Relaxed structures from a DFT study of Sn on As's site in GaAlAs2 (P-4m2)

They can include metastable forms and reference structures, such as a clean host or a free molecule. Learned potentials proposed many of the starting structures, and made any amorphous part.

A periodic cell (Al12As23Ga12Sn, charge -1), relaxed in r2SCAN:
48
Lattice="-4.0142 -8.0284 -5.6691 4.0142 -8.0284 5.6691 -8.0284 4.0142 5.6691" pbc="T T T"
Al -6.131 -6.023 -2.775
As -2.018 -12.018 -1.466
As -6.053 -8.047 -1.393
As -1.968 -8.033 -1.395
As -6.057 -3.995 -1.399
As -1.961 -3.995 -1.389
Ga -4.006 -8.025 -0.014
Ga 0.015 -8.024 0.028
Ga -8.045 -3.99 0.025
Ga -4.004 -4.003 -0.029
Ga 0.02 -4.015 0.039
Sn 0.001 -14.055 1.444
As -4.024 -10.037 1.41
As -0.019 -10.026 1.395
As -8.019 -6.016 1.429
As -3.994 -6.005 1.397
As 0.008 -6.024 1.437
As -7.975 -1.985 1.442
As -3.979 -2.007 1.413
As 0.022 -2.012 1.404
Al 1.967 -10.069 2.807
Al -6.021 -10.039 2.839
Al -2.013 -10.041 2.822
Al -10.038 -5.997 2.824
Al -5.99 -6.002 2.812
Al -2.004 -6.022 2.836
Al -5.971 -1.996 2.832
Al -1.974 -1.998 2.825
Al 1.997 -6.033 2.857
Al -9.936 -1.995 2.905
As -6.002 -12.071 4.208
As 1.997 -8.075 4.197
As -6.013 -8 4.2
As -2.008 -8.036 4.236
As -6.016 -4.005 4.241
As -2.008 -4.009 4.238
As -6.017 0 4.254
Ga -8.035 -7.998 5.623
Ga 0.018 -8.039 5.647
Ga -4.024 -8.033 5.652
Ga -4.013 -4.022 5.67
Ga 0.011 -4.018 5.656
Ga -4.023 -0.019 5.701
As -4.044 -6.035 7.083
As -0.049 -6.037 7.067
As -4.03 -2.028 7.113
Al -2.028 -6.038 8.477
Ga -4.018 -4.05 11.284

A periodic cell (Al12As23Ga12Sn, charge +1), relaxed in r2SCAN:
48
Lattice="-4.0142 -8.0284 -5.6691 4.0142 -8.0284 5.6691 -8.0284 4.0142 5.6691" pbc="T T T"
Al -6.185 -6.029 -2.745
As -2.057 -12.03 -1.488
As -6.055 -8.042 -1.358
As -1.97 -8.033 -1.362
As -6.052 -3.99 -1.375
As -1.975 -3.968 -1.352
Ga -4.009 -8.006 0.003
Ga -4.016 -3.996 0.002
Ga -8.038 -8.042 0.052
Ga -8.026 -3.992 0.056
As -0.015 -10.131 1.422
As -4.001 -10.032 1.395
As -8.017 -6.017 1.445
As -3.998 -6 1.415
As -0.008 -6.021 1.426
As -3.986 -1.999 1.441
As 0.014 -1.895 1.442
Sn 0.005 -14.037 1.543
As -7.949 -1.971 1.453
Al -2.024 -10.056 2.83
Al -5.998 -10.034 2.794
Al -10.014 -5.963 2.83
Al -5.994 -5.984 2.811
Al -2.007 -6.017 2.836
Al -1.996 -1.975 2.849
Al -9.867 -1.986 2.941
Al -5.97 -1.99 2.861
As -5.964 -12.042 4.213
As 1.947 -8.054 4.191
As -5.971 -8.014 4.19
As -1.994 -8.035 4.233
As -1.993 -4.005 4.234
As -6.005 -4.012 4.263
As -6.015 0.02 4.283
Ga -8.028 -8.017 5.466
Ga -3.995 -8.03 5.657
Ga -0.008 -8.044 5.674
Ga -7.998 -4.042 5.684
Ga -3.992 -4.009 5.659
Ga -0.001 -4.014 5.664
Ga -8.006 0.046 5.698
As -4.033 -6.022 7.075
As -0.07 -6.026 7.079
As -4.019 -2.033 7.112
Al -6.028 -6.072 8.464
Al -2.044 -6.044 8.482
Al -6.034 -2.014 8.478
Ga -4.02 -4.044 11.131

A periodic cell (Al12As23Ga12Sn, charge +1, atomic moments summing to 1.2 μB), relaxed in r2SCAN:
48
Lattice="-4.0142 -8.0284 -5.6691 4.0142 -8.0284 5.6691 -8.0284 4.0142 5.6691" pbc="T T T"
Al -6.221 -6.028 -2.795
As -2.037 -12.025 -1.456
As -6.022 -8.043 -1.419
As -1.977 -8.044 -1.387
As -6.021 -4.009 -1.42
As -1.974 -4.004 -1.389
Ga -4.008 -8.012 -0.005
Ga -8.021 -4.016 0.02
Ga -4 -4.028 -0.012
As -4.029 -10.028 1.41
As -0.028 -10.018 1.441
As -8.002 -6.032 1.421
As -4.002 -6.019 1.419
As 0.008 -6.029 1.444
As -7.926 -1.997 1.424
As -3.973 -2.016 1.403
As 0.025 -2.023 1.428
Sn 0.032 -14.047 1.462
Al 1.984 -10.066 2.823
Al -6.03 -10.028 2.828
Al -2.042 -10.03 2.834
Al -10.011 -5.99 2.819
Al -5.999 -6.008 2.829
Al -2.004 -6.021 2.836
Al -5.946 -2.011 2.837
Al -1.989 -2.009 2.823
Al -9.857 -2.01 2.899
As -6.001 -12.038 4.242
As -6.007 -8.022 4.244
As -2.018 -8.027 4.243
As 1.965 -8.044 4.213
As -6.007 -4.016 4.248
As -2.013 -4.012 4.234
As -6.01 -0.001 4.243
Ga -8.057 -7.902 5.576
Ga -4.007 -8.022 5.677
Ga -0.017 -8.047 5.66
Ga -8.003 -4.002 5.671
Ga -4.006 -4.021 5.666
Ga -0.017 -3.994 5.654
Ga -7.999 -0.02 5.677
Ga -4.018 -0.012 5.678
As -4.052 -6.02 7.092
As -0.096 -6.017 7.053
As -4.012 -2.022 7.088
Al -2.062 -6.031 8.5
Al -6.007 -2.006 8.497
Ga -4.047 -4.134 11.236

A periodic cell (Al12As23Ga12Sn, atomic moments summing to 0.6 μB), relaxed in r2SCAN:
48
Lattice="-4.0142 -8.0284 -5.6691 4.0142 -8.0284 5.6691 -8.0284 4.0142 5.6691" pbc="T T T"
Al -6.157 -6.021 -2.77
As -2.037 -12.021 -1.483
As -6.054 -8.04 -1.387
As -1.965 -8.03 -1.389
As -6.053 -3.988 -1.397
As -1.968 -3.979 -1.381
Ga -4.007 -8.012 -0.017
Ga -8.033 -3.991 0.032
Ga -4.01 -3.998 -0.021
As -0.014 -10.068 1.401
As -4.011 -10.03 1.393
As -8.016 -6.016 1.429
As -3.998 -6.001 1.396
As 0.001 -6.017 1.422
As -7.958 -1.978 1.437
As -3.979 -2.002 1.416
As 0.021 -1.956 1.414
Sn 0.002 -14.044 1.482
Al -6.008 -10.036 2.806
Al -2.018 -10.043 2.816
Al -10.024 -5.979 2.82
Al -5.992 -5.996 2.805
Al -2.007 -6.016 2.826
Al 1.997 -6.024 2.823
Al -5.966 -1.992 2.836
Al -1.983 -1.984 2.827
Al -9.898 -1.987 2.91
As -5.981 -12.056 4.201
As 1.975 -8.058 4.186
As -5.992 -8.009 4.189
As -2.001 -8.031 4.224
As -6.01 -4.008 4.241
As -2.001 -4.005 4.227
As -6.014 0.01 4.258
Ga -8.03 -8.001 5.54
Ga -4.008 -8.03 5.646
Ga 0.005 -8.039 5.651
Ga -8.004 -4.021 5.681
Ga -4.003 -4.015 5.656
Ga 0.004 -4.013 5.652
Ga -8.005 0.026 5.691
Ga -4.021 -0.015 5.701
As -4.038 -6.028 7.07
As -0.059 -6.029 7.063
As -4.023 -2.029 7.103
Al -6.043 -6.058 8.463
Al -2.035 -6.04 8.47
Ga -4.014 -4.038 11.197

A periodic cell (Al24As47Ga24Sn, charge +1), relaxed in r2SCAN:
96
Lattice="8.0284 0 -11.3381 4.0142 12.0426 -5.6691 8.0284 4.0142 11.3381" pbc="T T T"
As 10.043 8.037 -12.757
As 10.09 12.085 -12.803
As 14.092 12.008 -12.712
Ga 12.047 8.036 -11.329
Ga 12.068 12.064 -11.324
Sn 8.104 1.938 -9.882
As 12.03 6.028 -9.908
As 8.014 6.076 -9.892
As 8.056 10.047 -9.949
As 12.041 10.045 -9.914
As 16.051 14.035 -9.918
Al 10.04 6.01 -8.488
Al 10.039 10.03 -8.501
Al 14.047 10.032 -8.495
Al 14.061 14.046 -8.49
Al 10.195 2.016 -8.376
As 6.014 8.039 -7.081
As 10.024 8.024 -7.09
As 14.034 8.025 -7.086
As 6.058 12.004 -7.127
As 10.03 12.036 -7.088
As 14.05 12.038 -7.083
As 10.076 4.043 -7.024
As 6.002 4.073 -7.029
Ga 8.022 8.024 -5.664
Ga 12.029 8.022 -5.667
Ga 8.03 12.033 -5.659
Ga 16.058 12.042 -5.669
Ga 12.04 12.05 -5.675
Ga 8.047 4.017 -5.638
Ga 12.069 4.034 -5.619
As 4.029 9.997 -4.256
As 12.014 10.043 -4.262
As 4.015 2.013 -4.239
As 8.031 2.014 -4.225
As 3.993 6.003 -4.201
As 8.018 6.028 -4.229
As 12.044 6.042 -4.215
As 8.025 10.031 -4.246
As 16.043 10.029 -4.241
As 12.07 14.048 -4.243
As 16.069 14.053 -4.248
Al 14.016 10.061 -2.866
Al 18.081 14.066 -2.864
Al 6.019 2 -2.82
Al 6.016 6.013 -2.809
Al 10.027 6.023 -2.82
Al 14.053 6 -2.832
Al 6.024 10.032 -2.834
Al 10.022 10.039 -2.834
Al 18.024 10.035 -2.805
Al 10.086 14.043 -2.815
Al 14.068 14.052 -2.839
As 14.031 3.972 -1.463
As 13.979 8.039 -1.456
As 1.981 3.96 -1.353
As 6.01 4.003 -1.407
As 10.029 4.014 -1.417
As 6.012 8.028 -1.414
As 10.003 8.037 -1.423
As 10.039 12.034 -1.413
As 14.04 12.04 -1.426
Ga 15.932 8.224 -0.068
Ga 4.022 4.007 0.044
Ga 8.027 4.007 0.007
Ga 12.05 4.005 -0.017
Ga 8.011 8.029 0.011
Ga 11.988 8.056 -0.002
Ga 8.052 12.01 0.036
Ga 12.034 12.043 -0.001
Ga 16.055 12.089 -0.037
As 4.09 1.995 1.441
As 7.993 6.02 1.419
As 11.969 6.03 1.39
As 12.033 10.044 1.43
As 12.045 14.046 1.418
As 8.036 10.016 1.455
Al 6.006 6.015 2.847
Al 9.984 6.025 2.833
Al 14.023 10.064 2.85
Al 10.023 14.023 2.815
Al 14.064 14.038 2.802
Al 13.866 6.153 2.877
Al 10.036 10.026 2.857
As 10.04 4.018 4.237
As 6.024 4.013 4.26
As 10.028 8.019 4.258
As 10.038 12.033 4.256
Ga 12.041 4.052 5.644
Ga 12.045 15.981 5.573
Ga 8.028 4.012 5.67
Ga 8.011 8.026 5.669
Ga 11.999 8.041 5.712
Ga 12.03 12.022 5.684
As 8.025 6.021 7.088
Al 10.014 5.997 8.507

A periodic cell (Al24As47Ga24Sn, atomic moments summing to 0.6 μB), relaxed in r2SCAN:
96
Lattice="8.0284 0 -11.3381 4.0142 12.0426 -5.6691 8.0284 4.0142 11.3381" pbc="T T T"
Al 10.05 10.04 -14.188
As 10.033 8.034 -12.758
As 10.047 12.051 -12.764
As 14.089 12.01 -12.718
Ga 12.04 8.031 -11.335
Ga 12.058 12.051 -11.335
Sn 8.079 1.988 -9.891
As 12.032 6.025 -9.911
As 8.02 6.073 -9.906
As 8.041 10.041 -9.924
As 12.046 10.04 -9.914
As 16.053 14.036 -9.92
Al 10.033 6.013 -8.497
Al 10.042 10.032 -8.501
Al 14.05 10.031 -8.496
Al 14.055 14.046 -8.5
Al 10.173 2.007 -8.398
As 6.015 8.026 -7.085
As 10.028 8.026 -7.088
As 14.04 8.025 -7.084
As 6.042 12.011 -7.121
As 10.03 12.041 -7.09
As 14.051 12.041 -7.086
As 6 4.049 -7.047
As 10.073 4.039 -7.04
Ga 8.039 4.013 -5.657
Ga 4.01 8.004 -5.658
Ga 8.021 8.03 -5.667
Ga 12.032 8.025 -5.667
Ga 8.022 12.042 -5.666
Ga 16.06 12.039 -5.669
Ga 12.037 12.05 -5.678
Ga 3.991 4.019 -5.634
Ga 12.061 4.035 -5.628
As 4.022 9.995 -4.256
As 12.022 10.048 -4.261
As 16.071 14.053 -4.25
As 4.012 2.007 -4.238
As 8.028 2.01 -4.237
As 4.004 6.011 -4.221
As 8.025 6.027 -4.238
As 12.051 6.042 -4.216
As 8.026 10.038 -4.245
As 16.048 10.035 -4.24
As 12.073 14.05 -4.243
Al 14.022 10.056 -2.858
Al 6.018 2.002 -2.828
Al 6.021 6.013 -2.821
Al 10.031 6.021 -2.825
Al 14.057 6.012 -2.82
Al 6.019 10.032 -2.837
Al 10.028 10.038 -2.835
Al 18.048 10.038 -2.821
Al 10.083 14.043 -2.822
Al 14.072 14.052 -2.836
As 14.035 3.975 -1.458
As 14.007 8.054 -1.452
As 1.995 4.002 -1.399
As 6.014 4.006 -1.412
As 10.029 4.012 -1.418
As 6.015 8.026 -1.417
As 10.014 8.034 -1.422
As 10.041 12.034 -1.412
As 14.049 12.046 -1.425
Ga 4.011 4.007 0.023
Ga 8.024 4.01 0.005
Ga 12.049 4.009 -0.015
Ga 8.015 8.023 0.005
Ga 12.015 8.045 -0.007
Ga 15.983 8.156 -0.041
Ga 8.047 12.006 0.031
Ga 12.044 12.037 -0.002
Ga 16.056 12.073 -0.012
As 4.084 2.003 1.437
As 7.998 6.019 1.425
As 11.978 6.029 1.401
As 12.037 10.038 1.429
As 12.044 14.042 1.42
As 8.04 10.012 1.452
Al 6.004 6.013 2.845
Al 9.995 6.018 2.834
Al 14.039 10.045 2.838
Al 10.024 14.023 2.818
Al 14.059 14.034 2.817
Al 13.897 6.084 2.891
Al 10.04 10.019 2.855
As 10.038 4.015 4.248
As 6.024 4.011 4.261
As 10.032 8.016 4.262
As 10.039 12.029 4.254
Ga 12.041 15.986 5.61
Ga 8.031 4.011 5.676
Ga 12.039 4.023 5.671
Ga 8.018 8.027 5.673
As 8.027 6.023 7.096
Al 10.026 6.008 8.512

A periodic cell (Al24As47Ga24Sn, charge -1), relaxed in r2SCAN:
96
Lattice="8.0284 0 -11.3381 4.0142 12.0426 -5.6691 8.0284 4.0142 11.3381" pbc="T T T"
Al 10.051 10.043 -14.179
As 10.032 8.038 -12.765
As 10.003 12.028 -12.732
As 14.079 12.018 -12.732
Ga 12.037 8.032 -11.343
Ga 8.035 8.051 -11.334
Ga 8.024 12.03 -11.31
Ga 12.039 12.044 -11.349
Sn 8.031 2.008 -9.88
As 12.03 6.021 -9.923
As 8.03 6.059 -9.932
As 8.03 10.031 -9.906
As 12.047 10.037 -9.915
As 16.053 14.033 -9.931
Al 6.032 6.012 -8.51
Al 10.024 6.017 -8.508
Al 6.031 10.02 -8.512
Al 10.039 10.037 -8.502
Al 14.052 10.03 -8.501
Al 10.142 2.006 -8.439
As 5.986 4.031 -7.06
As 10.067 4.033 -7.058
As 6.017 8.019 -7.098
As 10.031 8.028 -7.092
As 14.044 8.025 -7.085
As 6.03 12.016 -7.125
As 10.027 12.05 -7.097
As 14.053 12.045 -7.096
Ga 8.025 4.009 -5.682
Ga 4.022 8.004 -5.664
Ga 8.02 8.033 -5.674
Ga 12.033 8.025 -5.667
Ga 8.013 12.049 -5.674
Ga 16.063 12.039 -5.675
Ga 12.036 12.053 -5.686
Ga 4.007 4.024 -5.637
Ga 12.05 4.036 -5.639
As 8.025 2.006 -4.252
As 8.032 6.022 -4.253
As 4.014 9.999 -4.269
As 12.028 10.05 -4.268
As 16.073 14.051 -4.256
As 4.008 2.005 -4.242
As 4.015 6.023 -4.235
As 12.058 6.037 -4.22
As 8.027 10.039 -4.249
As 16.052 10.038 -4.247
As 12.08 14.05 -4.249
Al 14.028 10.049 -2.854
Al 2.01 2.01 -2.821
Al 6.017 2.011 -2.841
Al 10.035 2.008 -2.846
Al 2.016 6.036 -2.842
Al 6.027 6.021 -2.836
Al 10.034 6.023 -2.832
Al 14.061 6.03 -2.81
Al 6.01 10.039 -2.847
Al 10.033 10.039 -2.836
Al 10.079 14.051 -2.835
Al 14.077 14.056 -2.832
As 2.014 4.043 -1.451
As 14.044 3.986 -1.453
As 6.016 4.015 -1.423
As 10.034 4.011 -1.424
As 6.018 8.031 -1.427
As 10.031 8.031 -1.42
As 14.041 8.065 -1.447
As 10.042 12.042 -1.417
As 14.057 12.048 -1.425
Ga 4 4.006 -0.004
Ga 8.022 4.011 -0.006
Ga 12.053 4.019 -0.011
Ga 8.02 8.02 -0.002
Ga 12.049 8.021 -0.003
Ga 16.057 8.074 -0.03
Ga 8.036 12.005 0.018
Ga 12.051 12.034 -0.001
As 4.077 2.005 1.428
As 7.992 6.015 1.421
As 11.982 6.017 1.424
As 8.045 10.008 1.446
As 12.045 10.027 1.424
As 12.042 14.041 1.42
Al 5.996 6.015 2.84
Al 9.995 6.017 2.831
Al 10.021 14.036 2.818
Al 13.948 6.022 2.895
Al 10.049 10.019 2.852
As 10.044 12.036 4.245
As 6.024 4.012 4.261
As 10.04 4.017 4.256
As 10.038 8.015 4.261
Ga 12.046 16.019 5.638
Ga 8.034 4.014 5.677
Ga 8.026 8.028 5.674
As 8.032 6.022 7.099

A periodic cell (Al24As47Ga24Sn, atomic moments summing to 0.5 μB), relaxed in r2SCAN:
96
Lattice="8.0284 0 -11.3381 4.0142 12.0426 -5.6691 8.0284 4.0142 11.3381" pbc="T T T"
Al 10.035 6.026 -14.173
As 10.034 8.034 -12.762
As 10.04 12.021 -12.741
As 14.084 11.994 -12.71
Ga 12.036 8.031 -11.337
Ga 8.032 8.061 -11.34
Ga 8.02 12.041 -11.316
Ga 12.058 12.041 -11.322
Sn 8.094 1.999 -9.932
As 12.038 6.023 -9.913
As 8.031 6.08 -9.921
As 8.034 10.045 -9.91
As 12.04 10.031 -9.907
As 16.048 14.032 -9.927
Al 6.029 6.036 -8.51
Al 10.034 6.024 -8.5
Al 6.026 10.027 -8.511
Al 10.036 10.039 -8.492
Al 14.048 10.03 -8.494
Al 14.051 14.047 -8.502
Al 10.144 2.002 -8.353
As 6.022 4.049 -7.058
As 6.019 8.029 -7.089
As 10.034 8.028 -7.085
As 14.044 8.024 -7.082
As 6.018 12.021 -7.104
As 14.047 12.041 -7.091
As 10.023 12.051 -7.091
As 10.077 4.05 -7.035
Ga 4.014 7.989 -5.671
Ga 8.024 8.031 -5.668
Ga 12.036 8.029 -5.659
Ga 8.012 12.042 -5.666
Ga 16.057 12.038 -5.673
Ga 12.032 12.053 -5.68
Ga 4 4.011 -5.64
Ga 8.048 4.017 -5.649
Ga 12.067 4.038 -5.623
As 4.013 9.974 -4.262
As 12.024 10.051 -4.265
As 16.059 14.047 -4.254
As 4.009 2.004 -4.235
As 8.026 2.006 -4.239
As 4.014 6.009 -4.235
As 8.027 6.025 -4.238
As 12.055 6.039 -4.216
As 8.023 10.034 -4.247
As 16.056 10.037 -4.25
As 12.053 14.048 -4.246
Al 14.028 10.066 -2.865
Al 1.998 2.008 -2.815
Al 6.016 2.012 -2.829
Al 6.02 6.018 -2.824
Al 10.034 6.027 -2.826
Al 14.061 6.033 -2.815
Al 6.014 10.028 -2.841
Al 10.029 10.04 -2.835
Al 18.07 14.041 -2.849
Al 10.055 14.05 -2.824
Al 14.058 14.054 -2.834
As 14.027 3.982 -1.467
As 14.018 8.076 -1.463
As 1.997 4.03 -1.424
As 6.008 4.012 -1.412
As 10.026 4.013 -1.424
As 6.015 8.027 -1.419
As 10.022 8.034 -1.418
As 10.036 12.039 -1.414
As 14.054 12.051 -1.424
Ga 3.993 4.014 0.011
Ga 8.02 4.009 0.001
Ga 12.045 4 -0.02
Ga 8.017 8.023 0.005
Ga 12.037 8.049 -0.012
Ga 15.994 8.126 -0.031
Ga 8.046 12.002 0.035
Ga 12.047 12.041 -0.003
As 4.035 2.003 1.433
As 8.014 6.013 1.421
As 12.02 6.022 1.396
As 12.045 10.037 1.426
As 12.044 14.043 1.419
As 8.039 10.005 1.453
Al 6.013 6.019 2.844
Al 10.017 6.02 2.836
Al 10.019 14.027 2.811
Al 13.9 6.035 2.95
Al 10.046 10.023 2.85
As 10.043 4.017 4.25
As 10.037 12.034 4.245
As 6.026 4.015 4.26
As 10.042 8.017 4.257
Ga 12.002 15.96 5.63
Ga 8.034 4.016 5.679
Ga 8.024 8.028 5.675
As 8.031 6.022 7.098

A periodic cell (Al12As23Ga12Sn, charge +1), relaxed in HSE06:
48
Lattice="-4.0142 -8.0284 -5.6691 4.0142 -8.0284 5.6691 -8.0284 4.0142 5.6691" pbc="T T T"
Al -6.192 -6.031 -2.726
As -2.066 -12.034 -1.488
As -6.057 -8.047 -1.354
As -1.969 -8.039 -1.361
As -6.047 -3.988 -1.373
As -1.981 -3.969 -1.355
Ga -4.011 -8.004 0.006
Ga -4.017 -4.003 0.013
Ga -8.04 -8.037 0.054
Ga -8.026 -3.991 0.051
As -0.009 -10.142 1.437
As -4 -10.03 1.392
As -8.018 -6.011 1.442
As -3.999 -6.006 1.422
As -0.006 -6.017 1.422
As -3.992 -1.996 1.435
As -7.949 -1.979 1.451
As 0.009 -1.887 1.455
Sn 0.002 -14.028 1.568
Al -2.031 -10.056 2.836
Al -5.997 -10.032 2.787
Al -10.008 -5.965 2.835
Al -5.997 -5.986 2.813
Al -2.005 -6.015 2.838
Al -9.858 -1.991 2.947
Al -5.972 -1.991 2.86
Al -2.011 -1.976 2.857
As -5.963 -12.037 4.202
As -5.956 -8.019 4.184
As -1.999 -8.034 4.228
As 1.938 -8.043 4.189
As -1.995 -4.008 4.235
As -6.007 -4.013 4.258
As -6.01 0.018 4.278
Ga -8.022 -7.997 5.434
Ga -3.99 -8.033 5.665
Ga -0.02 -8.038 5.677
Ga -7.996 -4.046 5.682
Ga -3.996 -4.007 5.659
Ga -0.008 -4.016 5.672
Ga -8.005 0.05 5.686
As -4.024 -6.02 7.072
As -0.063 -6.026 7.083
As -4.016 -2.028 7.105
Al -6.012 -6.07 8.471
Al -2.039 -6.045 8.483
Al -6.031 -2.01 8.47
Ga -4.02 -4.067 11.102

A periodic cell (Al12As23Ga12Sn, charge -1), relaxed in HSE06:
48
Lattice="-4.0142 -8.0284 -5.6691 4.0142 -8.0284 5.6691 -8.0284 4.0142 5.6691" pbc="T T T"
Al -6.131 -6.023 -2.775
As -2.018 -12.018 -1.466
As -6.053 -8.047 -1.393
As -1.968 -8.033 -1.395
As -6.057 -3.995 -1.399
As -1.961 -3.995 -1.389
Ga -4.006 -8.025 -0.014
Ga 0.015 -8.024 0.028
Ga -8.045 -3.99 0.025
Ga -4.004 -4.003 -0.029
Ga 0.02 -4.015 0.039
Sn 0.001 -14.055 1.444
As -4.024 -10.037 1.41
As -0.019 -10.026 1.395
As -8.019 -6.016 1.429
As -3.994 -6.005 1.397
As 0.008 -6.024 1.437
As -7.975 -1.985 1.442
As -3.979 -2.007 1.413
As 0.022 -2.012 1.404
Al 1.967 -10.069 2.807
Al -6.021 -10.039 2.839
Al -2.013 -10.041 2.822
Al -10.038 -5.997 2.824
Al -5.99 -6.002 2.812
Al -2.004 -6.022 2.836
Al -5.971 -1.996 2.832
Al -1.974 -1.998 2.825
Al 1.997 -6.033 2.857
Al -9.936 -1.995 2.905
As -6.002 -12.071 4.208
As 1.997 -8.075 4.197
As -6.013 -8 4.2
As -2.008 -8.036 4.236
As -6.016 -4.005 4.241
As -2.008 -4.009 4.238
As -6.017 0 4.254
Ga -8.035 -7.998 5.623
Ga 0.018 -8.039 5.647
Ga -4.024 -8.033 5.652
Ga -4.013 -4.022 5.67
Ga 0.011 -4.018 5.656
Ga -4.023 -0.019 5.701
As -4.044 -6.035 7.083
As -0.049 -6.037 7.067
As -4.03 -2.028 7.113
Al -2.028 -6.038 8.477
Ga -4.018 -4.05 11.284

A periodic cell (Al12As23Ga12Sn, net moment 1 μB), relaxed in HSE06:
48
Lattice="-4.0142 -8.0284 -5.6691 4.0142 -8.0284 5.6691 -8.0284 4.0142 5.6691" pbc="T T T"
Al -6.157 -6.04 -2.753
As -2.047 -12.026 -1.482
As -6.058 -8.054 -1.373
As -1.969 -8.039 -1.378
As -6.048 -4.001 -1.391
As -1.978 -3.985 -1.379
Ga -8.041 -8.045 0.045
Ga -4.011 -8.017 -0.005
Ga -8.033 -3.991 0.036
Ga -4.012 -4.009 -0.005
Ga 0.016 -3.993 0.021
As -0.01 -10.082 1.414
As -4.01 -10.037 1.399
As -8.023 -6.013 1.43
As -3.996 -6.011 1.41
As 0 -6.021 1.423
As -7.962 -1.987 1.448
As -3.988 -2.004 1.421
As 0.01 -1.962 1.432
Sn 0.001 -14.036 1.501
Al -2.02 -10.056 2.827
Al -6.007 -10.036 2.812
Al -10.024 -5.981 2.829
Al -5.997 -5.994 2.808
Al -2.002 -6.023 2.836
Al 1.996 -6.028 2.827
Al -5.973 -1.997 2.849
Al -2 -1.994 2.844
Al -9.9 -2 2.923
As -5.986 -12.052 4.208
As 1.961 -8.057 4.195
As -5.981 -8.007 4.185
As -2.007 -8.04 4.228
As -6.011 -4.013 4.249
As -2 -4.015 4.237
As -6.014 0.008 4.264
Ga -8.027 -8 5.515
Ga -4.008 -8.038 5.662
Ga -0.009 -8.038 5.665
Ga -8.005 -4.033 5.691
Ga -4.005 -4.014 5.665
Ga 0.001 -4.023 5.668
As -4.035 -6.028 7.073
As -0.058 -6.035 7.081
As -4.022 -2.029 7.11
Al -6.034 -6.061 8.474
Al -2.038 -6.04 8.483
Ga -4.024 -4.076 11.189

A periodic cell (Al12As23Ga12Sn, charge +1), relaxed in HSE06:
48
Lattice="-4.0142 -8.0284 -5.6691 4.0142 -8.0284 5.6691 -8.0284 4.0142 5.6691" pbc="T T T"
Al -6.24 -6.027 -2.784
As -2.055 -12.031 -1.465
As -6.014 -8.045 -1.423
As -1.968 -8.047 -1.381
As -6.013 -4.006 -1.424
As -1.972 -4 -1.384
Ga -8.026 -8.034 0.01
Ga -4.003 -8.011 -0.001
Ga -8.019 -4.018 0.016
Ga -3.998 -4.031 -0.001
As -4.028 -10.027 1.408
As -8.004 -6.028 1.421
As -4.006 -6.023 1.424
As 0.005 -6.023 1.434
As -7.924 -2.005 1.42
As -3.982 -2.012 1.402
As 0.022 -2.019 1.448
Sn 0.057 -14.047 1.471
As -0.017 -10.025 1.456
Al -6.03 -10.028 2.82
Al -2.043 -10.028 2.834
Al -10.004 -5.988 2.825
Al -6.004 -6.008 2.832
Al -2.004 -6.02 2.834
Al -5.951 -2.011 2.839
Al -2.003 -2.014 2.828
Al -9.836 -2.011 2.918
As -6.003 -12.034 4.239
As -6.003 -8.029 4.242
As -2.024 -8.026 4.236
As 1.953 -8.04 4.206
As -6.008 -4.016 4.249
As -2.017 -4.015 4.234
As -6.005 -0.003 4.248
Ga -8.07 -7.868 5.543
Ga -4.005 -8.027 5.681
Ga -0.028 -8.044 5.659
Ga -7.997 -4.008 5.677
Ga -4.008 -4.015 5.667
Ga -0.027 -3.994 5.659
Ga -7.996 -0.01 5.677
As -4.04 -6.018 7.085
As -0.098 -6.018 7.053
As -4.013 -2.015 7.085
Al -6.025 -6.054 8.495
Al -2.059 -6.035 8.505
Al -6.013 -2.007 8.486
Ga -4.057 -4.168 11.211

A periodic cell (Al12As23Ga12Sn, charge +1), relaxed in DD-RSH-CAM:
48
Lattice="-4.0142 -8.0284 -5.6691 4.0142 -8.0284 5.6691 -8.0284 4.0142 5.6691" pbc="T T T"
Al -6.2 -6.032 -2.723
As -2.068 -12.033 -1.497
As -6.056 -8.048 -1.358
As -1.969 -8.04 -1.365
As -6.051 -3.986 -1.377
As -1.977 -3.967 -1.357
Ga -4.01 -8.005 0.006
Ga -4.018 -4.001 0.009
Ga -8.041 -8.037 0.054
Ga -8.027 -3.993 0.055
As -0.011 -10.146 1.439
As -4 -10.031 1.399
As -3.998 -6.003 1.424
As -0.008 -6.02 1.428
As -3.99 -1.999 1.443
As -8.017 -6.014 1.45
As -7.945 -1.976 1.455
As 0.009 -1.88 1.457
Sn 0.003 -14.03 1.578
Al -2.03 -10.056 2.836
Al -5.998 -10.032 2.787
Al -10.01 -5.964 2.835
Al -5.995 -5.984 2.812
Al -2.007 -6.016 2.838
Al -5.971 -1.991 2.862
Al -2.007 -1.976 2.856
Al -9.849 -1.99 2.952
As -5.958 -12.037 4.196
As -5.955 -8.018 4.175
As -1.996 -8.034 4.224
As 1.933 -8.045 4.18
As -1.996 -4.008 4.229
As -6.005 -4.012 4.254
As -6.013 0.018 4.273
Ga -8.023 -7.999 5.429
Ga -3.99 -8.031 5.663
Ga -0.018 -8.041 5.678
Ga -7.995 -4.049 5.684
Ga -3.995 -4.009 5.66
Ga -0.008 -4.014 5.67
Ga -8.003 0.051 5.692
As -4.026 -6.022 7.079
As -0.066 -6.024 7.085
As -4.017 -2.028 7.109
Al -6.016 -6.071 8.471
Al -2.04 -6.046 8.483
Al -6.031 -2.01 8.47
Ga -4.02 -4.064 11.095
